Computed properties of Li2ZnGeS4 (I-42m)

This crystal was derived from Li2ZnSiS4 (I-4; itself a constructed crystal) by replacing Si by Ge, then rearranging the Li and Zn atoms into a pattern of space group I-42m.

HSE06: hybrid DFT (VASP), gave the structure
r2SCAN: meta-GGA DFT (VASP), relaxed for itself
SevenNet-l3i5: machine-learned potential, relaxed for itself
OFR2: meta-GGA DFT (VASP), at the HSE06 geometry

Computing times, on virtual CPUs of a shared AMD EPYC server
Method | k-points | One run
HSE06 (VASP) | 3×3×3 | 5.4 min on 6 CPUs
r2SCAN (VASP) | 6×6×6 | 3.3 min on 8 CPUs
mBJ (VASP) | 6×6×6 | 6.9 min on 1 CPU
OFR2 (VASP) | 6×6×6 | 4.4 min on 2 CPUs
PBE0 (VASP) | 3×3×3 | 4.2 min on 6 CPUs
SevenNet-l3i5 | n/a | under 1 s on 1 CPU
One run is the wall time to compute the 8-atom cell from scratch, at fixed geometry with those k-points, plus any analysis of its bands, orbitals and charges, which differs between methods. Semilocal runs correct the energies, forces and stresses of HSE06 (VASP) and PBE0 (VASP) for a coarse k-mesh, and a single run's time leaves them out.

The formation energy's elemental references include the S8 molecule. OFR2 is an orbital-free form of r2SCAN, made for metals, which takes the density's Laplacian in place of the kinetic energy density. OFR2 typically makes a semiconductor's gap 1.0 eV too narrow. The HSE06 k-mesh is coarse, which can put its gap about 0.05 eV off.

Band gap (eV): HSE06 gives 3.45, r2SCAN gives 2.64, OFR2 gives 2.32
Formation energy (eV/atom): HSE06 gives −0.981, r2SCAN gives −1.040, SevenNet-l3i5 gives −0.887
Volume per atom (Å³): HSE06 gives 19.77, r2SCAN gives 19.67, SevenNet-l3i5 gives 20.24
Bulk modulus (GPa): SevenNet-l3i5 gives 44

In HSE06 the valence edge is mainly S p; the conduction edge is mainly S s, Ge s and S p.

At 0 K, SevenNet-l3i5 finds no imaginary vibration in a supercell of 64 atoms.

The crystal is tetragonal (I-42m). Its primitive cell in POSCAR format:
Li2ZnGeS4
1.0
-2.6431 2.6427 5.6603
2.6431 -2.6427 5.6603
2.6427 2.6431 -5.6603
Li Zn Ge S
2 1 1 4
Direct
0.9999 0.9999 0
0.4999 0.4999 0
0.2499 0.7499 0.5
0.7499 0.2499 0.5
0.3943 0.8943 0.0243
0.1056 0.1299 0.5
0.87 0.37 0.9757
0.6299 0.6056 0.5

Li has 4 S at 2.40 Å; Zn has 4 S at 2.37 Å; Ge has 4 S at 2.22 Å.